Relaxed structures from a DFT study of Co(CH2CHCH2)(CO)2 adsorbed on Co/Si-terminated CoSi(100)

They can include metastable forms and reference structures, such as a clean host or a free molecule. Learned potentials proposed many of the starting structures, and made any amorphous part.

A slab (C5Co49H5O2Si48), relaxed in rev-vdW-DF2 with the first 48 atoms held:
109
Lattice="12.4992 0 0 -3.1248 9.3744 0 0 0 25" pbc="T T F"
Co 0 2.219 6
Co 6.25 2.219 6
Co 3.125 5.344 6
Co 9.374 5.344 6
Co 0 8.469 6
Co 6.25 8.469 6
Si 0.983 0 6.055
Si 7.232 0 6.055
Si 4.107 3.125 6.055
Si 10.357 3.125 6.055
Si 0.983 6.25 6.055
Si 7.232 6.25 6.055
Si 4.687 0.58 6.874
Si 10.937 0.58 6.874
Co 2.468 1.562 6.929
Co 8.718 1.562 6.929
Si 1.562 3.704 6.874
Si 7.812 3.704 6.874
Co -0.657 4.687 6.929
Co 5.593 4.687 6.929
Si -1.562 6.829 6.874
Si 4.687 6.829 6.874
Co 2.468 7.812 6.929
Co 8.718 7.812 6.929
Co 4.687 2.468 8.21
Co 10.937 2.468 8.21
Co 1.562 5.593 8.21
Co 7.812 5.593 8.21
Co -1.562 8.718 8.21
Co 4.687 8.718 8.21
Si 0.58 1.562 8.264
Si 6.829 1.562 8.264
Si 3.704 4.687 8.264
Si 9.954 4.687 8.264
Si 0.58 7.812 8.264
Si 6.829 7.812 8.264
Co 5.344 0 9.139
Co 11.594 0 9.139
Si 3.125 0.983 9.084
Si 9.374 0.983 9.084
Co 2.219 3.125 9.139
Co 8.469 3.125 9.139
Si 0 4.107 9.084
Si 6.25 4.107 9.084
Co -0.906 6.25 9.139
Co 5.344 6.25 9.139
Si 3.125 7.232 9.084
Si 9.374 7.232 9.084
Co 0.007 2.229 10.432
Co 6.256 2.209 10.434
Co 3.149 5.335 10.414
Co 9.382 5.345 10.426
Co 0.028 8.472 10.413
Co 6.266 8.461 10.429
Si 0.984 0.025 10.458
Si 4.109 3.115 10.495
Si 10.356 3.136 10.504
Si 0.996 6.238 10.468
Si 7.234 6.242 10.507
Si 4.112 9.369 10.495
Si 4.69 0.561 11.345
Si 10.954 0.568 11.325
Co 2.479 1.55 11.304
Co 8.725 1.529 11.309
Si 1.561 3.696 11.297
Si 7.819 3.686 11.311
Co 5.612 4.65 11.317
Si -1.555 6.826 11.269
Si 4.705 6.816 11.305
Co 2.512 7.786 11.298
Co 8.712 7.815 11.335
Co -0.666 4.709 11.353
Co -1.559 8.711 12.527
Co 4.701 2.473 12.628
Co 10.971 2.476 12.62
Co 1.614 5.597 12.575
Co 7.873 5.594 12.639
Co 4.745 8.737 12.636
Si 0.622 7.75 12.661
Si 0.59 1.538 12.808
Si 3.73 4.665 12.848
Si 6.81 1.507 12.86
Si 10.012 4.652 12.928
Si 6.867 7.787 12.864
Si 9.467 0.935 13.441
Co 8.452 3.044 13.416
Co 2.161 3.111 13.417
Co 5.348 6.188 13.404
Si 9.479 7.162 13.423
Si 3.125 1.014 13.523
Si 6.336 4.042 13.471
Si 0.068 4.098 13.499
Co -0.868 6.243 13.54
Si 3.233 7.165 13.472
Co 2.163 9.255 13.516
Co 8.521 9.253 13.592
Co -0.14 8.428 14.698
C -0.727 6.715 15.391
C 11.42 0.272 15.596
C 9.406 8.769 15.618
H 1.497 0.93 15.829
H 11.596 1.336 15.781
C 1.156 8.843 15.779
H 9.186 7.728 15.897
C -1.703 9.208 15.868
H 7.335 9.27 15.962
O -0.921 6.213 16.437
O 1.966 9.14 16.563
H -1.397 8.853 16.864

A slab (C5Co49H5O2Si48), relaxed in rev-vdW-DF2 with the first 48 atoms held:
109
Lattice="12.4992 0 0 -3.1248 9.3744 0 0 0 25" pbc="T T F"
Co 0 2.219 6
Co 6.25 2.219 6
Co 3.125 5.344 6
Co 9.374 5.344 6
Co 0 8.469 6
Co 6.25 8.469 6
Si 0.983 0 6.055
Si 7.232 0 6.055
Si 4.107 3.125 6.055
Si 10.357 3.125 6.055
Si 0.983 6.25 6.055
Si 7.232 6.25 6.055
Si 4.687 0.58 6.874
Si 10.937 0.58 6.874
Co 2.468 1.562 6.929
Co 8.718 1.562 6.929
Si 1.562 3.704 6.874
Si 7.812 3.704 6.874
Co -0.657 4.687 6.929
Co 5.593 4.687 6.929
Si -1.562 6.829 6.874
Si 4.687 6.829 6.874
Co 2.468 7.812 6.929
Co 8.718 7.812 6.929
Co 4.687 2.468 8.21
Co 10.937 2.468 8.21
Co 1.562 5.593 8.21
Co 7.812 5.593 8.21
Co -1.562 8.718 8.21
Co 4.687 8.718 8.21
Si 0.58 1.562 8.264
Si 6.829 1.562 8.264
Si 3.704 4.687 8.264
Si 9.954 4.687 8.264
Si 0.58 7.812 8.264
Si 6.829 7.812 8.264
Co 5.344 0 9.139
Co 11.594 0 9.139
Si 3.125 0.983 9.084
Si 9.374 0.983 9.084
Co 2.219 3.125 9.139
Co 8.469 3.125 9.139
Si 0 4.107 9.084
Si 6.25 4.107 9.084
Co -0.906 6.25 9.139
Co 5.344 6.25 9.139
Si 3.125 7.232 9.084
Si 9.374 7.232 9.084
Co 0.025 2.221 10.411
Co 6.259 2.22 10.427
Co 3.133 5.342 10.431
Co 9.391 5.341 10.425
Co 0.014 8.461 10.424
Co 6.258 8.47 10.429
Si 7.226 0.009 10.499
Si 4.11 3.122 10.503
Si 10.367 3.126 10.469
Si 7.233 6.248 10.49
Si 0.981 6.253 10.497
Si -2.132 9.366 10.485
Si 4.692 0.564 11.307
Si 10.948 0.578 11.268
Co 2.492 1.526 11.31
Co 8.711 1.587 11.319
Si 1.577 3.689 11.302
Si 7.814 3.696 11.314
Co -0.642 4.669 11.324
Co 5.605 4.666 11.318
Si -1.548 6.808 11.328
Si 4.686 6.826 11.307
Co 2.476 7.784 11.321
Co 8.729 7.789 11.304
Co 4.752 2.488 12.63
Co 11.004 2.469 12.568
Co 1.596 5.605 12.614
Co 7.833 5.569 12.6
Co -1.521 8.712 12.606
Co 4.725 8.762 12.616
Si 9.979 4.601 12.761
Si 6.847 7.798 12.812
Si 0.626 1.539 12.852
Si 6.876 1.568 12.889
Si 3.733 4.679 12.853
Si 0.584 7.75 12.918
Co 11.559 0 13.376
Si 9.46 0.947 13.401
Co 2.237 3.059 13.398
Co 5.327 6.212 13.421
Co 2.206 9.322 13.4
Si 3.224 0.923 13.468
Si 0.131 4.018 13.473
Si 6.32 4.095 13.49
Si 3.214 7.204 13.476
Si 9.4 7.309 13.473
Co 8.483 3.082 13.628
Co -0.908 6.068 13.568
Co 9.401 5.546 14.864
C -1.25 6.082 15.386
C 8.427 2.305 15.511
H 8.8 1.286 15.703
H 10.441 3.088 15.693
C 9.384 3.346 15.816
C 8.446 6.662 15.79
H 7.422 2.424 15.932
O -0.776 6.306 16.442
O 7.81 7.371 16.455
C 9.079 4.48 16.612
H 8.06 4.541 17.005
H 9.85 4.853 17.288

A slab (C5Co49H5O2Si48), relaxed in rev-vdW-DF2 with the first 48 atoms held:
109
Lattice="12.4992 0 0 -3.1248 9.3744 0 0 0 25" pbc="T T F"
Co 0 2.219 6
Co 6.25 2.219 6
Co 3.125 5.344 6
Co 9.374 5.344 6
Co 0 8.469 6
Co 6.25 8.469 6
Si 0.983 0 6.055
Si 7.232 0 6.055
Si 4.107 3.125 6.055
Si 10.357 3.125 6.055
Si 0.983 6.25 6.055
Si 7.232 6.25 6.055
Si 4.687 0.58 6.874
Si 10.937 0.58 6.874
Co 2.468 1.562 6.929
Co 8.718 1.562 6.929
Si 1.562 3.704 6.874
Si 7.812 3.704 6.874
Co -0.657 4.687 6.929
Co 5.593 4.687 6.929
Si -1.562 6.829 6.874
Si 4.687 6.829 6.874
Co 2.468 7.812 6.929
Co 8.718 7.812 6.929
Co 4.687 2.468 8.21
Co 10.937 2.468 8.21
Co 1.562 5.593 8.21
Co 7.812 5.593 8.21
Co -1.562 8.718 8.21
Co 4.687 8.718 8.21
Si 0.58 1.562 8.264
Si 6.829 1.562 8.264
Si 3.704 4.687 8.264
Si 9.954 4.687 8.264
Si 0.58 7.812 8.264
Si 6.829 7.812 8.264
Co 5.344 0 9.139
Co 11.594 0 9.139
Si 3.125 0.983 9.084
Si 9.374 0.983 9.084
Co 2.219 3.125 9.139
Co 8.469 3.125 9.139
Si 0 4.107 9.084
Si 6.25 4.107 9.084
Co -0.906 6.25 9.139
Co 5.344 6.25 9.139
Si 3.125 7.232 9.084
Si 9.374 7.232 9.084
Co 0.014 2.212 10.424
Co 6.258 2.221 10.428
Co 3.134 5.345 10.427
Co 9.399 5.346 10.412
Co 0.008 8.467 10.431
Co 6.266 8.466 10.425
Si 0.981 0.004 10.497
Si 4.102 3.134 10.5
Si 10.367 3.117 10.485
Si 0.985 6.247 10.502
Si 7.242 6.25 10.469
Si 4.108 9.373 10.49
Si 4.686 0.577 11.307
Si 10.952 0.558 11.328
Co 2.476 1.534 11.32
Co 8.729 1.54 11.303
Si 1.568 3.689 11.307
Si 7.823 3.703 11.268
Co -0.633 4.651 11.31
Co 5.587 4.712 11.319
Si -1.548 6.814 11.302
Si 4.69 6.822 11.315
Co 2.48 7.791 11.318
Co 8.732 7.794 11.324
Co 4.725 2.512 12.616
Co 10.979 2.463 12.606
Co 1.628 5.613 12.63
Co 7.879 5.595 12.569
Co -1.529 8.73 12.614
Co 4.708 8.695 12.6
Si 6.848 1.549 12.812
Si 6.854 7.726 12.763
Si 0.584 1.5 12.918
Si 3.752 4.693 12.892
Si 10.001 4.665 12.852
Si 0.608 7.805 12.853
Co 2.206 3.072 13.4
Co 8.436 3.125 13.375
Si 6.337 4.071 13.401
Co -0.888 6.184 13.398
Co 2.203 9.337 13.421
Si 3.214 0.955 13.476
Si 9.401 1.06 13.472
Si 0.1 4.049 13.468
Si 9.505 7.143 13.473
Si 3.194 7.22 13.488
Co 5.357 6.205 13.629
Co 8.467 9.193 13.568
Co 6.278 8.675 14.865
C 8.129 9.209 15.385
C 5.271 5.449 15.52
H 5.626 4.425 15.711
H 7.296 6.204 15.703
C 8.454 0.424 15.79
C 6.242 6.476 15.823
H 4.267 5.587 15.939
O 11.728 0.06 16.441
O 7.822 1.136 16.454
C 5.95 7.617 16.615
H 4.932 7.688 17.011
H 6.726 7.985 17.289

A slab (C5Co49H5O2Si48), relaxed in rev-vdW-DF2 with the first 48 atoms held:
109
Lattice="12.4992 0 0 -3.1248 9.3744 0 0 0 25" pbc="T T F"
Co 0 2.219 6
Co 6.25 2.219 6
Co 3.125 5.344 6
Co 9.374 5.344 6
Co 0 8.469 6
Co 6.25 8.469 6
Si 0.983 0 6.055
Si 7.232 0 6.055
Si 4.107 3.125 6.055
Si 10.357 3.125 6.055
Si 0.983 6.25 6.055
Si 7.232 6.25 6.055
Si 4.687 0.58 6.874
Si 10.937 0.58 6.874
Co 2.468 1.562 6.929
Co 8.718 1.562 6.929
Si 1.562 3.704 6.874
Si 7.812 3.704 6.874
Co -0.657 4.687 6.929
Co 5.593 4.687 6.929
Si -1.562 6.829 6.874
Si 4.687 6.829 6.874
Co 2.468 7.812 6.929
Co 8.718 7.812 6.929
Co 4.687 2.468 8.21
Co 10.937 2.468 8.21
Co 1.562 5.593 8.21
Co 7.812 5.593 8.21
Co -1.562 8.718 8.21
Co 4.687 8.718 8.21
Si 0.58 1.562 8.264
Si 6.829 1.562 8.264
Si 3.704 4.687 8.264
Si 9.954 4.687 8.264
Si 0.58 7.812 8.264
Si 6.829 7.812 8.264
Co 5.344 0 9.139
Co 11.594 0 9.139
Si 3.125 0.983 9.084
Si 9.374 0.983 9.084
Co 2.219 3.125 9.139
Co 8.469 3.125 9.139
Si 0 4.107 9.084
Si 6.25 4.107 9.084
Co -0.906 6.25 9.139
Co 5.344 6.25 9.139
Si 3.125 7.232 9.084
Si 9.374 7.232 9.084
Co 0.009 2.217 10.428
Co 6.277 2.209 10.406
Co 9.39 5.342 10.426
Co 3.138 5.361 10.431
Co 0.007 8.476 10.425
Co 6.256 8.456 10.425
Si 0.977 0.008 10.502
Si 4.122 3.11 10.453
Si 10.359 3.117 10.501
Si 0.984 6.271 10.492
Si 7.236 6.25 10.49
Si 4.106 9.357 10.502
Si 4.699 0.571 11.308
Si 10.936 0.557 11.308
Co 8.735 1.51 11.309
Co 2.463 1.581 11.316
Si 1.555 3.703 11.315
Si 7.839 3.675 11.293
Co -0.646 4.667 11.312
Co 5.632 4.657 11.29
Si -1.563 6.828 11.301
Si 4.706 6.802 11.335
Co 8.723 7.782 11.32
Co 2.47 7.817 11.377
Co 4.737 2.468 12.553
Co 10.993 2.476 12.621
Si 3.743 4.614 12.64
Co 1.574 5.612 12.591
Co 7.86 5.592 12.601
Co 4.708 8.677 12.629
Co -1.524 8.756 12.623
Si 0.591 7.808 12.821
Si 6.861 1.506 12.864
Si 0.622 1.569 12.887
Si 9.986 4.667 12.858
Si 6.825 7.731 12.901
Si 3.171 0.992 13.439
Co 8.485 3.04 13.39
Si 6.396 3.98 13.438
Co -0.927 6.217 13.406
Co 8.448 9.31 13.404
Si 9.455 0.91 13.47
Co 2.241 3.13 13.518
Si 0.071 4.103 13.479
Si 9.466 7.19 13.466
Co 2.169 9.356 13.539
Co 5.396 6.039 13.552
Si 3.173 7.264 13.642
Co 3.252 5.281 14.692
C 4.987 5.468 15.357
C 5.561 0.468 15.528
C 1.956 8.517 15.493
H 0.887 8.343 15.644
H 6.62 0.638 15.749
C 2.59 3.988 15.723
C 2.849 7.336 15.72
H 4.894 1.281 15.818
H 3.825 7.648 16.115
O 5.586 5.454 16.375
H 2.386 6.606 16.398
O 2.263 3.25 16.566
